Relaxed structures from a DFT study of interstitial Fe at the 90° Shockley partial in Si (Fd-3m)

They can include metastable forms and reference structures, such as a clean host or a free molecule. Learned potentials proposed many of the starting structures, and made any amorphous part.

The defect in the dipole's cell (FeSi576, net moment 2 μB), relaxed in r2SCAN:
577
Lattice="18.8602 -18.9094 0.0129 21.0645 18.9094 -0.0214 0 0 15.3992" pbc="T T T"
Si 19.651 -16.152 0.017
Si 21.837 -15.351 0.019
Si 15.08 -13 0.011
Si 21.741 -12.995 0.013
Si 17.299 -12.202 0.015
Si 23.925 -12.167 0.011
Si 10.551 -9.877 0.016
Si 17.265 -9.838 0.011
Si 23.895 -9.828 0.007
Si 19.49 -9.053 0.01
Si 19.518 -6.693 0.01
Si 28.323 -5.963 0.019
Si 8.26 -5.889 0.009
Si 15.069 -5.901 0.004
Si 21.745 -5.904 0.006
Si 28.337 -3.626 0.022
Si 34.783 -3.589 0.014
Si 15.166 -3.534 0.003
Si 21.847 -3.544 0.006
Si 3.682 -2.759 0.021
Si 17.439 -2.758 0.004
Si 24.081 -2.756 -0.002
Si 17.737 -0.408 0.012
Si 1.093 0.395 0.032
Si 19.974 0.397 -0.006
Si 20.256 2.748 0.005
Si 7.345 2.788 0.001
Si 13.746 2.893 0.016
Si 22.506 3.542 0.004
Si 29.28 3.463 0.001
Si 15.954 3.606 0.006
Si 29.348 5.85 0.005
Si 16.016 5.941 0.009
Si 22.615 5.901 0.003
Si 31.609 6.627 -0.006
Si 18.225 6.715 0.003
Si 24.859 6.676 0.004
Si 24.891 9.043 0.002
Si 11.644 9.063 -0.01
Si 18.245 9.062 0.006
Si 13.849 9.83 0.026
Si 27.127 9.826 0.012
Si 20.455 9.851 -0.001
Si 20.42 12.206 -0.001
Si 27.103 12.201 0.001
Si 16.008 12.975 0.004
Si 22.63 12.994 -0.004
Si 22.538 15.352 -0.004
Si 18.098 16.137 -0.001
Si 30.57 -2.99 0.126
Si 3.356 -0.4 0.082
Si 7.635 0.425 0.072
Si 13.825 12.164 0.059
Si 13.35 0.611 0.262
Si 30.903 -0.749 0.557
Fe 31.721 1.215 1.165
Si 11.137 0.614 1.255
Si 11.72 -3.429 1.805
Si 33.322 -0.448 1.777
Si 10.581 2.866 1.759
Si 16.341 -16.146 1.943
Si 18.538 -15.346 1.944
Si 18.429 -12.99 1.937
Si 25.028 -12.961 1.922
Si 13.89 -12.28 1.935
Si 20.635 -12.2 1.936
Si 13.89 -9.881 1.928
Si 20.598 -9.845 1.932
Si 27.188 -9.821 1.907
Si 16.13 -9.072 1.938
Si 29.406 -9.096 1.926
Si 9.432 -9.05 1.941
Si 22.804 -9.048 1.934
Si 29.399 -6.776 1.935
Si 16.164 -6.694 1.94
Si 22.827 -6.699 1.931
Si 9.436 -6.644 1.929
Si 18.411 -5.912 1.936
Si 25.041 -5.921 1.925
Si 11.687 -5.829 1.868
Si 25.124 -3.572 1.925
Si 4.835 -3.537 1.95
Si 18.514 -3.547 1.939
Si 20.765 -2.754 1.929
Si 33.699 -2.787 1.936
Si 14.056 -2.704 1.907
Si 27.577 -0.454 1.877
Si 21.041 -0.402 1.913
Si 23.313 0.387 1.864
Si 37.725 0.404 1.925
Si 23.615 2.736 1.918
Si 4.083 2.758 1.934
Si 16.966 2.755 1.936
Si 32.834 3.316 1.916
Si 19.191 3.548 1.932
Si 25.909 3.486 1.913
Si 6.233 3.606 1.905
Si 12.714 3.729 1.921
Si 32.715 5.745 1.907
Si 19.295 5.904 1.928
Si 25.984 5.864 1.918
Si 12.737 6.037 1.93
Si 14.95 6.74 1.934
Si 21.52 6.698 1.927
Si 8.345 6.766 1.862
Si 28.266 9.026 1.937
Si 14.954 9.068 1.945
Si 21.554 9.057 1.927
Si 23.779 9.845 1.925
Si 17.15 9.857 1.929
Si 17.112 12.202 1.929
Si 23.755 12.21 1.924
Si 19.308 12.991 1.925
Si 25.979 13.006 1.926
Si 19.212 15.341 1.92
Si 21.399 16.143 1.918
Si 21.093 18.503 1.928
Si 31.591 -6.004 2.023
Si 27.335 -2.804 1.955
Si 7.059 -2.71 1.956
Si 14.529 -0.376 2.008
Si 4.487 0.412 2.002
Si 16.746 0.4 1.96
Si 30.205 2.649 2.02
Si 28.246 6.626 1.957
Si 31.569 -3.676 2.109
Si 6.798 -0.342 2.107
Si 29.747 0.299 2.348
Si 11.235 -0.345 3.462
Si 9.473 3.682 3.695
Si 26.089 -9.074 3.839
Si 12.777 -9.042 3.843
Si 26.089 -6.747 3.85
Si 12.792 -6.64 3.822
Si 24.067 -2.765 3.848
Si 10.659 -2.652 3.752
Si 24.282 -0.411 3.827
Si 36.64 -0.414 3.829
Si 26.499 0.356 3.779
Si 34.37 0.352 3.753
Si 13.687 2.781 3.826
Si 22.519 3.539 3.843
Si 22.626 5.903 3.846
Si 9.453 6.006 3.764
Si 31.613 6.609 3.842
Si 24.873 6.681 3.841
Si 18.234 9.044 3.849
Si 24.909 9.057 3.844
Si 20.412 12.195 3.849
Si 27.146 12.25 3.846
Si 22.62 12.985 3.847
Si 22.52 15.341 3.843
Si 18.111 16.143 3.846
Si 19.659 -16.147 3.871
Si 21.842 -15.344 3.871
Si 15.077 -13.009 3.857
Si 21.739 -12.994 3.862
Si 17.297 -12.21 3.86
Si 23.93 -12.197 3.857
Si 10.55 -9.889 3.856
Si 23.891 -9.854 3.855
Si 17.267 -9.848 3.858
Si 19.49 -9.061 3.857
Si 19.519 -6.702 3.856
Si 28.303 -6.044 3.855
Si 15.053 -5.875 3.862
Si 21.742 -5.907 3.855
Si 8.323 -5.809 3.862
Si 28.315 -3.738 3.865
Si 21.842 -3.553 3.851
Si 34.799 -3.574 3.861
Si 15.126 -3.497 3.868
Si 8.312 -3.393 3.854
Si 3.657 -2.768 3.865
Si 17.418 -2.746 3.865
Si 3.342 -0.407 3.872
Si 17.72 -0.396 3.92
Si 1.113 0.403 3.851
Si 13.431 0.423 3.9
Si 19.991 0.395 3.871
Si 20.268 2.748 3.853
Si 26.966 2.686 3.882
Si 34.055 2.703 3.85
Si 7.3 2.89 3.857
Si 36.256 3.541 3.852
Si 15.902 3.554 3.856
Si 29.355 5.811 3.91
Si 15.993 5.907 3.858
Si 18.206 6.693 3.851
Si 11.645 6.773 3.851
Si 11.64 9.093 3.858
Si 13.857 9.82 3.876
Si 20.444 9.839 3.851
Si 27.149 9.858 3.852
Si 13.843 12.144 3.909
Si 16.013 12.984 3.855
Si 30.445 -2.872 4.039
Si 29.297 3.408 4.021
Si 7.709 0.6 4.124
Si 29.888 -0.629 4.554
Si 9.911 0.605 5.124
Si 27.679 -0.624 5.532
Si 10.45 2.849 5.627
Si 11.709 -3.44 5.737
Si 33.436 -0.426 5.734
Si 37.747 0.402 5.741
Si 8.36 6.746 5.714
Si 16.333 -16.153 5.8
Si 18.533 -15.354 5.801
Si 18.421 -12.997 5.79
Si 25.027 -12.946 5.796
Si 13.946 -12.209 5.781
Si 20.628 -12.208 5.788
Si 20.59 -9.853 5.785
Si 13.917 -9.835 5.769
Si 27.196 -9.83 5.759
Si 9.431 -9.059 5.783
Si 16.152 -9.05 5.78
Si 22.796 -9.062 5.779
Si 29.401 -9.066 5.794
Si 9.434 -6.655 5.782
Si 16.18 -6.684 5.777
Si 22.814 -6.717 5.781
Si 29.397 -6.744 5.802
Si 31.602 -6.001 5.844
Si 18.423 -5.908 5.78
Si 25.024 -5.948 5.775
Si 11.681 -5.838 5.761
Si 4.82 -3.553 5.781
Si 25.079 -3.614 5.779
Si 18.528 -3.549 5.779
Si 27.286 -2.904 5.772
Si 20.777 -2.753 5.779
Si 33.705 -2.789 5.787
Si 7.029 -2.712 5.77
Si 14.016 -2.699 5.816
Si 21.056 -0.403 5.791
Si 4.325 0.406 5.825
Si 16.587 0.406 5.844
Si 23.292 0.4 5.773
Si 16.953 2.748 5.782
Si 23.588 2.75 5.781
Si 4.087 2.77 5.784
Si 19.186 3.541 5.775
Si 25.859 3.522 5.782
Si 32.88 3.509 5.778
Si 6.243 3.628 5.801
Si 12.661 3.583 5.753
Si 12.705 5.929 5.761
Si 19.293 5.9 5.775
Si 25.968 5.889 5.776
Si 32.79 5.878 5.771
Si 14.916 6.698 5.783
Si 21.521 6.688 5.772
Si 28.226 6.659 5.804
Si 14.937 9.038 5.798
Si 21.554 9.049 5.773
Si 28.257 9.045 5.782
Si 17.141 9.828 5.773
Si 23.779 9.832 5.771
Si 17.115 12.173 5.767
Si 23.75 12.198 5.768
Si 19.306 12.987 5.774
Si 25.971 12.992 5.769
Si 19.216 15.341 5.771
Si 21.406 16.145 5.771
Si 21.136 18.51 5.763
Si 31.58 -3.679 5.899
Si 6.532 -0.377 5.883
Si 14.265 -0.337 5.945
Si 30.656 2.671 5.893
Si 31.241 0.366 6.171
Si 9.818 -0.377 7.308
Si 26.764 0.33 7.54
Si 10.409 -2.685 7.595
Si 24.443 -0.412 7.64
Si 34.525 0.369 7.625
Si 9.47 3.674 7.586
Si 9.445 5.996 7.64
Si 19.66 -16.149 7.725
Si 21.844 -15.348 7.723
Si 15.077 -12.998 7.713
Si 21.745 -12.991 7.713
Si 17.298 -12.203 7.716
Si 23.928 -12.162 7.712
Si 10.55 -9.868 7.713
Si 17.264 -9.838 7.711
Si 23.901 -9.82 7.707
Si 12.786 -9.056 7.695
Si 19.489 -9.053 7.71
Si 26.108 -9.039 7.684
Si 12.814 -6.67 7.673
Si 19.518 -6.693 7.71
Si 26.127 -6.7 7.699
Si 8.26 -5.889 7.706
Si 15.069 -5.899 7.704
Si 21.745 -5.903 7.707
Si 28.34 -5.933 7.722
Si 28.384 -3.588 7.729
Si 34.808 -3.631 7.687
Si 8.186 -3.515 7.697
Si 15.166 -3.532 7.703
Si 21.847 -3.544 7.708
Si 3.682 -2.759 7.721
Si 17.439 -2.757 7.703
Si 24.081 -2.754 7.7
Si 17.735 -0.407 7.712
Si 36.736 -0.411 7.676
Si 1.107 0.398 7.746
Si 19.971 0.399 7.695
Si 20.253 2.749 7.706
Si 27.023 2.69 7.662
Si 34.027 2.706 7.712
Si 7.347 2.788 7.7
Si 13.745 2.893 7.714
Si 29.336 3.431 7.738
Si 22.502 3.544 7.705
Si 36.238 3.548 7.706
Si 15.953 3.604 7.704
Si 29.363 5.828 7.714
Si 16.016 5.94 7.706
Si 22.614 5.902 7.702
Si 31.612 6.641 7.693
Si 11.648 6.739 7.681
Si 18.224 6.716 7.7
Si 24.859 6.676 7.703
Si 24.891 9.044 7.701
Si 11.645 9.061 7.689
Si 18.245 9.064 7.701
Si 13.849 9.826 7.724
Si 20.455 9.849 7.698
Si 27.127 9.827 7.709
Si 20.421 12.204 7.698
Si 27.102 12.202 7.699
Si 16.02 12.944 7.691
Si 22.631 12.993 7.696
Si 22.538 15.351 7.696
Si 18.106 16.134 7.694
Si 3.365 -0.399 7.789
Si 7.635 0.424 7.772
Si 13.827 12.159 7.758
Si 30.597 -2.851 7.856
Si 13.349 0.611 7.961
Si 31.143 -0.607 8.362
Si 11.137 0.613 8.954
Si 33.343 -0.604 9.379
Si 11.72 -3.427 9.504
Si 10.582 2.864 9.459
Si 16.335 -16.147 9.643
Si 18.536 -15.346 9.645
Si 18.429 -12.99 9.638
Si 25.029 -12.961 9.622
Si 13.901 -12.257 9.635
Si 20.635 -12.199 9.636
Si 13.894 -9.865 9.628
Si 20.6 -9.843 9.632
Si 27.189 -9.821 9.605
Si 16.134 -9.064 9.638
Si 29.406 -9.097 9.625
Si 9.431 -9.043 9.638
Si 22.807 -9.043 9.633
Si 29.401 -6.778 9.631
Si 16.166 -6.688 9.639
Si 22.834 -6.693 9.63
Si 9.435 -6.639 9.627
Si 18.412 -5.909 9.636
Si 25.049 -5.91 9.623
Si 11.687 -5.826 9.567
Si 25.137 -3.558 9.625
Si 4.835 -3.537 9.649
Si 18.514 -3.545 9.639
Si 33.748 -2.894 9.632
Si 20.764 -2.752 9.628
Si 14.056 -2.703 9.607
Si 21.04 -0.4 9.612
Si 27.607 -0.429 9.581
Si 23.311 0.39 9.563
Si 37.717 0.401 9.627
Si 23.616 2.739 9.615
Si 4.091 2.758 9.635
Si 16.963 2.756 9.635
Si 32.738 3.385 9.624
Si 25.912 3.489 9.61
Si 6.239 3.607 9.605
Si 19.186 3.551 9.631
Si 12.714 3.728 9.62
Si 32.724 5.8 9.615
Si 19.292 5.908 9.628
Si 25.986 5.867 9.617
Si 12.737 6.035 9.629
Si 14.952 6.736 9.632
Si 21.518 6.699 9.626
Si 8.346 6.766 9.561
Si 28.265 9.03 9.632
Si 14.956 9.062 9.641
Si 21.552 9.058 9.627
Si 23.778 9.845 9.624
Si 17.153 9.85 9.629
Si 17.117 12.193 9.629
Si 23.754 12.21 9.624
Si 19.309 12.989 9.625
Si 25.978 13.007 9.624
Si 19.212 15.339 9.619
Si 21.398 16.141 9.619
Si 21.089 18.501 9.632
Si 31.592 -6.009 9.72
Si 27.353 -2.786 9.653
Si 7.06 -2.711 9.656
Si 14.529 -0.375 9.708
Si 4.493 0.411 9.707
Si 16.745 0.401 9.66
Si 30.384 2.65 9.724
Si 28.248 6.632 9.65
Si 31.574 -3.683 9.789
Si 6.802 -0.344 9.809
Si 29.805 0.344 10.013
Si 11.235 -0.345 11.162
Si 34.256 0.336 11.393
Si 9.474 3.68 11.395
Si 26.091 -9.07 11.537
Si 12.777 -9.034 11.544
Si 26.093 -6.742 11.547
Si 12.792 -6.634 11.523
Si 21.843 -3.551 11.549
Si 24.068 -2.76 11.543
Si 10.66 -2.652 11.453
Si 24.29 -0.406 11.522
Si 36.57 -0.417 11.496
Si 26.509 0.369 11.472
Si 33.993 2.703 11.52
Si 13.686 2.781 11.527
Si 22.514 3.541 11.538
Si 36.22 3.53 11.535
Si 22.624 5.904 11.544
Si 9.453 6.004 11.463
Si 31.609 6.636 11.546
Si 24.871 6.684 11.538
Si 24.908 9.06 11.543
Si 27.147 9.862 11.548
Si 27.145 12.253 11.544
Si 22.619 12.984 11.548
Si 22.518 15.34 11.544
Si 18.108 16.145 11.543
Si 19.665 -16.148 11.565
Si 21.847 -15.343 11.567
Si 15.069 -13.014 11.556
Si 21.74 -12.993 11.561
Si 17.293 -12.216 11.559
Si 23.931 -12.195 11.556
Si 10.548 -9.871 11.558
Si 17.264 -9.851 11.557
Si 23.892 -9.852 11.554
Si 19.489 -9.062 11.556
Si 19.519 -6.702 11.555
Si 28.308 -6.04 11.55
Si 15.053 -5.872 11.562
Si 21.743 -5.906 11.553
Si 8.323 -5.809 11.563
Si 28.33 -3.731 11.557
Si 34.815 -3.609 11.583
Si 15.125 -3.495 11.568
Si 8.312 -3.393 11.554
Si 3.656 -2.77 11.566
Si 17.418 -2.744 11.565
Si 3.341 -0.409 11.573
Si 17.72 -0.394 11.62
Si 1.11 0.401 11.552
Si 13.431 0.424 11.6
Si 19.99 0.397 11.57
Si 20.265 2.75 11.55
Si 26.98 2.699 11.571
Si 7.302 2.889 11.557
Si 15.901 3.555 11.557
Si 29.353 5.83 11.604
Si 15.993 5.907 11.559
Si 18.206 6.695 11.554
Si 11.645 6.769 11.55
Si 18.233 9.047 11.555
Si 11.64 9.088 11.556
Si 13.859 9.808 11.573
Si 20.443 9.84 11.553
Si 13.845 12.127 11.6
Si 20.411 12.195 11.551
Si 16.018 12.959 11.564
Si 30.46 -2.855 11.719
Si 29.317 3.435 11.664
Si 7.711 0.599 11.825
Si 29.9 -0.598 12.229
Si 9.913 0.605 12.825
Si 27.688 -0.614 13.221
Si 10.45 2.85 13.328
Si 11.71 -3.439 13.438
Si 33.409 -0.427 13.428
Si 37.701 0.391 13.417
Si 8.359 6.744 13.412
Si 21.107 18.507 13.449
Si 16.33 -16.158 13.473
Si 18.531 -15.357 13.484
Si 18.419 -12.999 13.487
Si 25.026 -12.948 13.494
Si 13.946 -12.208 13.48
Si 20.627 -12.209 13.487
Si 20.589 -9.854 13.484
Si 13.917 -9.833 13.468
Si 27.194 -9.834 13.457
Si 9.43 -9.055 13.488
Si 22.796 -9.062 13.478
Si 29.399 -9.072 13.491
Si 16.152 -9.05 13.48
Si 29.393 -6.752 13.496
Si 9.435 -6.652 13.485
Si 16.18 -6.683 13.476
Si 22.813 -6.716 13.479
Si 31.603 -6.025 13.53
Si 18.424 -5.907 13.479
Si 25.023 -5.947 13.472
Si 11.681 -5.837 13.462
Si 4.82 -3.555 13.481
Si 25.08 -3.611 13.473
Si 18.529 -3.549 13.477
Si 27.288 -2.899 13.457
Si 20.777 -2.752 13.476
Si 33.701 -2.787 13.486
Si 7.029 -2.713 13.471
Si 14.017 -2.698 13.517
Si 21.058 -0.402 13.488
Si 4.325 0.405 13.523
Si 16.587 0.406 13.544
Si 23.296 0.401 13.469
Si 16.954 2.749 13.483
Si 4.087 2.769 13.482
Si 23.585 2.752 13.472
Si 19.187 3.541 13.475
Si 25.853 3.527 13.465
Si 32.872 3.517 13.473
Si 6.242 3.627 13.5
Si 12.662 3.584 13.454
Si 12.705 5.929 13.462
Si 19.293 5.9 13.476
Si 25.965 5.894 13.473
Si 32.788 5.885 13.464
Si 14.917 6.698 13.484
Si 21.521 6.689 13.472
Si 28.219 6.675 13.494
Si 14.937 9.038 13.5
Si 21.553 9.049 13.473
Si 28.254 9.056 13.479
Si 17.14 9.831 13.482
Si 23.78 9.833 13.471
Si 17.112 12.177 13.486
Si 23.75 12.198 13.469
Si 19.302 12.99 13.475
Si 25.972 12.991 13.469
Si 19.211 15.346 13.474
Si 21.402 16.144 13.471
Si 31.59 -3.708 13.559
Si 6.533 -0.378 13.583
Si 14.265 -0.336 13.646
Si 30.633 2.708 13.575
Si 31.235 0.411 13.868
Si 9.818 -0.376 15.009
Si 26.763 0.329 15.232
Si 10.409 -2.685 15.296
Si 24.443 -0.413 15.337
Si 34.509 0.365 15.324
Si 26.994 2.693 15.349
Si 9.469 3.674 15.286
Si 9.444 5.997 15.34
Si 12.786 -9.06 15.396
Si 26.101 -9.051 15.383
Si 12.814 -6.674 15.374
Si 26.112 -6.716 15.397
Si 8.186 -3.515 15.398
Si 36.727 -0.411 15.378
Si 34.071 2.712 15.371
Si 36.273 3.549 15.383
Si 11.648 6.74 15.382
